Relaxed surfaces of MnFePd2 (P4/mmm)

Miller indices refer to the conventional cell with roughly a = 2.8 Å, c = 7.3 Å. A slab's termination, or an adsorbate's site, needn't be the most stable one. Unless it was free, the lattice is the bulk crystal's, which may come from another functional.

A (102) slab (20 Fe, 20 Mn and 40 Pd atoms), relaxed in r2SCAN:
80
Lattice="5.5832 0 0 0 18.4025 0 0 0 23.2007" pbc="T T F"
Pd 1.388 1.995 7.132
Pd 4.195 1.995 7.132
Mn 0 4.345 7.086
Mn 2.792 4.333 7.087
Pd 1.404 11.197 7.132
Pd 4.179 11.197 7.132
Mn 0 13.535 7.087
Mn 2.792 13.546 7.086
Fe 0 8.929 7.179
Fe 2.792 8.949 7.181
Fe 2.792 18.13 7.179
Fe 0 18.15 7.181
Pd 1.397 6.728 7.345
Pd 4.186 6.728 7.345
Pd 1.394 15.93 7.345
Pd 4.189 15.93 7.345
Pd 1.395 0.024 9.341
Pd 4.188 0.024 9.341
Mn 0 2.378 9.308
Mn 2.792 2.387 9.316
Pd 1.396 9.226 9.341
Pd 4.187 9.226 9.341
Mn 0 11.588 9.316
Mn 2.792 11.58 9.308
Pd 1.394 4.712 9.359
Pd 4.189 4.712 9.359
Pd 1.397 13.913 9.359
Pd 4.186 13.913 9.359
Fe 0 6.956 9.525
Fe 2.792 6.95 9.522
Fe 0 16.152 9.522
Fe 2.792 16.157 9.525
Pd 1.394 3.041 11.55
Pd 4.189 3.041 11.55
Pd 1.397 12.242 11.55
Pd 4.186 12.242 11.55
Mn 0 0.735 11.62
Mn 2.792 0.729 11.581
Fe 0 5.332 11.6
Fe 2.792 5.332 11.6
Mn 0 9.93 11.581
Mn 2.792 9.936 11.62
Fe 0 14.534 11.6
Fe 2.792 14.534 11.6
Pd 1.394 7.624 11.651
Pd 4.189 7.624 11.651
Pd 1.397 16.825 11.651
Pd 4.186 16.825 11.651
Fe 0 3.709 13.675
Fe 2.792 3.714 13.679
Fe 0 12.916 13.679
Fe 2.792 12.91 13.675
Pd 1.394 5.953 13.841
Pd 4.189 5.953 13.841
Pd 1.397 15.154 13.841
Pd 4.186 15.154 13.841
Pd 1.396 1.439 13.86
Pd 4.187 1.439 13.86
Mn 0 8.287 13.893
Mn 2.792 8.278 13.885
Pd 1.395 10.64 13.86
Pd 4.188 10.64 13.86
Mn 0 17.479 13.885
Mn 2.792 17.488 13.893
Pd 1.397 3.936 15.856
Pd 4.186 3.936 15.856
Pd 1.394 13.138 15.856
Pd 4.189 13.138 15.856
Fe 0 1.736 16.022
Fe 2.792 1.716 16.02
Fe 0 10.917 16.02
Fe 2.792 10.937 16.022
Mn 0 6.32 16.115
Mn 2.792 6.332 16.113
Pd 1.388 8.67 16.069
Pd 4.195 8.67 16.069
Mn 0 15.533 16.113
Mn 2.792 15.521 16.115
Pd 1.404 17.871 16.069
Pd 4.179 17.871 16.069

A (101) slab (16 Fe, 16 Mn and 32 Pd atoms), relaxed in r2SCAN with the first 28 atoms held:
64
Lattice="5.5832 0 0 0 15.6569 0 0 0 24.7123" pbc="T T F"
Pd 1.396 6.087 10.413
Pd 4.187 6.087 10.413
Pd 1.396 13.916 10.413
Pd 4.187 13.916 10.413
Mn 0 3.849 11.053
Mn 2.792 3.844 11.051
Mn 0 11.678 11.053
Mn 2.792 11.672 11.051
Pd 1.396 1.606 11.691
Pd 4.187 1.606 11.691
Pd 1.396 9.434 11.691
Pd 4.187 9.434 11.691
Fe 0 7.263 12.356
Fe 2.792 7.263 12.356
Fe 0 15.091 12.356
Fe 2.792 15.091 12.356
Pd 1.396 5.092 13.021
Pd 4.187 5.092 13.021
Pd 1.396 12.92 13.021
Pd 4.187 12.92 13.021
Mn 0 2.848 13.659
Mn 2.792 2.854 13.661
Mn 0 10.677 13.659
Mn 2.792 10.682 13.661
Pd 1.396 0.611 14.299
Pd 4.187 0.611 14.299
Pd 1.396 8.439 14.299
Pd 4.187 8.439 14.299
Fe 0 9.2 7.436
Fe 2.792 9.186 7.413
Pd 1.394 7.07 7.833
Pd 4.189 7.07 7.833
Pd 1.395 15.036 7.888
Pd 4.188 15.036 7.888
Mn 0 4.825 8.405
Mn 2.792 4.819 8.411
Mn 0 12.784 8.376
Mn 2.792 12.795 8.375
Pd 1.398 10.592 9.034
Pd 4.185 10.592 9.034
Pd 1.399 2.646 9.092
Pd 4.184 2.646 9.092
Fe 0 8.309 9.708
Fe 2.792 8.314 9.692
Fe 0 0.444 9.788
Fe 2.792 0.478 9.752
Fe 0 6.254 14.924
Fe 2.792 6.219 14.96
Fe 0 14.044 15.004
Fe 2.792 14.039 15.02
Pd 1.399 4.052 15.62
Pd 4.184 4.052 15.62
Pd 1.398 11.761 15.679
Pd 4.185 11.761 15.679
Mn 0 1.872 16.307
Mn 2.792 1.878 16.301
Mn 0 9.57 16.337
Mn 2.792 9.558 16.337
Pd 1.395 7.318 16.824
Pd 4.189 7.318 16.824
Pd 1.394 15.284 16.879
Pd 4.189 15.284 16.879
Fe 0 13.154 17.276
Fe 2.792 13.169 17.3

A (110) slab (12 Fe, 12 Mn and 24 Pd atoms), relaxed in r2SCAN:
48
Lattice="3.9479 0 0 0 14.6276 0 0 0 24.1498" pbc="T T F"
Mn 0 7.318 7.044
Mn 0 14.623 7.044
Pd 1.974 1.907 7.173
Pd 1.974 5.407 7.173
Pd 1.974 9.197 7.162
Pd 1.974 12.744 7.162
Fe 0 10.971 7.341
Fe 0 3.657 7.394
Pd 0 1.779 9.101
Pd 0 5.535 9.101
Mn 1.974 7.342 9.074
Pd 0 9.138 9.121
Fe 1.974 10.971 9.082
Pd 0 12.803 9.121
Mn 1.974 14.599 9.074
Fe 1.974 3.657 9.151
Fe 0 3.657 11.02
Pd 1.974 1.853 11.074
Pd 1.974 5.461 11.074
Mn 0 7.318 11.105
Pd 1.974 9.209 11.095
Fe 0 10.971 11.094
Pd 1.974 12.733 11.095
Mn 0 14.623 11.105
Mn 1.974 0.004 13.045
Mn 1.974 7.31 13.045
Pd 0 1.894 13.055
Fe 1.974 3.657 13.056
Pd 0 5.42 13.055
Pd 0 9.167 13.076
Fe 1.974 10.971 13.13
Pd 0 12.775 13.076
Pd 1.974 1.824 15.028
Pd 1.974 5.49 15.028
Pd 1.974 9.092 15.049
Fe 0 10.971 14.998
Pd 1.974 12.849 15.049
Mn 0 0.028 15.076
Fe 0 3.657 15.067
Mn 0 7.285 15.076
Fe 1.974 3.657 16.808
Fe 1.974 10.971 16.756
Pd 0 1.884 16.988
Pd 0 5.43 16.988
Pd 0 9.221 16.977
Pd 0 12.72 16.977
Mn 1.974 0.004 17.106
Mn 1.974 7.309 17.106

A (103) slab (24 Fe, 24 Mn and 48 Pd atoms), relaxed in r2SCAN:
96
Lattice="5.5832 0 0 0 22.2377 0 0 0 25.2976" pbc="T T F"
Fe 2.792 5.225 7.341
Fe 0 5.217 7.376
Pd 1.391 7.485 7.683
Pd 4.193 7.485 7.683
Pd 1.394 18.75 7.763
Pd 4.189 18.75 7.763
Mn 0 9.746 7.932
Mn 2.792 9.743 7.948
Mn 0 20.93 8.176
Mn 2.792 20.922 8.177
Pd 1.402 12.018 8.48
Pd 4.181 12.018 8.48
Pd 1.401 0.979 8.595
Pd 4.183 0.979 8.595
Fe 0 3.172 8.828
Fe 2.792 3.19 8.827
Fe 0 14.129 9.11
Fe 2.792 14.139 9.126
Pd 1.4 16.412 9.372
Pd 4.184 16.412 9.372
Pd 1.403 5.314 9.502
Pd 4.18 5.314 9.502
Mn 0 7.597 9.922
Mn 2.792 7.598 9.947
Mn 0 18.723 9.947
Mn 2.792 18.717 9.953
Pd 1.397 9.871 10.277
Pd 4.186 9.871 10.277
Pd 1.395 21.026 10.545
Pd 4.189 21.026 10.545
Fe 0 12.139 10.684
Fe 2.792 12.144 10.688
Fe 0 1.011 10.751
Fe 2.792 0.995 10.759
Pd 1.397 3.168 11.193
Pd 4.186 3.168 11.193
Pd 1.393 14.326 11.31
Pd 4.191 14.326 11.31
Mn 2.792 16.565 11.648
Mn 0 16.576 11.66
Mn 0 5.481 11.808
Mn 2.792 5.476 11.802
Pd 1.392 7.782 12.285
Pd 4.191 7.782 12.285
Pd 1.395 18.812 12.293
Pd 4.188 18.812 12.293
Fe 0 10.007 12.503
Fe 2.792 10.008 12.503
Fe 0 20.96 12.795
Fe 2.792 20.96 12.795
Pd 1.392 0.949 13.014
Pd 4.191 0.949 13.014
Pd 1.395 12.156 13.004
Pd 4.188 12.156 13.004
Mn 0 3.249 13.49
Mn 2.792 3.254 13.496
Mn 0 14.392 13.637
Mn 2.792 14.403 13.65
Pd 1.393 16.642 13.987
Pd 4.191 16.642 13.987
Pd 1.397 5.562 14.105
Pd 4.186 5.562 14.105
Fe 0 7.718 14.548
Fe 2.792 7.735 14.54
Fe 0 18.829 14.614
Fe 2.792 18.824 14.61
Pd 1.395 9.942 14.753
Pd 4.188 9.942 14.753
Pd 1.397 21.097 15.021
Pd 4.186 21.097 15.021
Mn 2.792 12.251 15.344
Mn 0 1.133 15.376
Mn 2.792 1.133 15.352
Mn 0 12.245 15.35
Pd 1.403 3.416 15.797
Pd 4.18 3.416 15.797
Pd 1.4 14.556 15.925
Pd 4.183 14.556 15.925
Fe 0 16.839 16.187
Fe 2.792 16.829 16.172
Fe 2.792 5.54 16.471
Fe 0 5.559 16.47
Pd 1.4 7.752 16.703
Pd 4.183 7.752 16.703
Pd 1.402 18.949 16.818
Pd 4.181 18.949 16.818
Mn 0 10.038 17.121
Mn 2.792 10.046 17.122
Mn 0 21.222 17.366
Mn 2.792 21.225 17.35
Pd 1.394 12.218 17.535
Pd 4.189 12.218 17.535
Pd 1.391 1.246 17.615
Pd 4.192 1.246 17.615
Fe 0 3.513 17.922
Fe 2.792 3.505 17.957
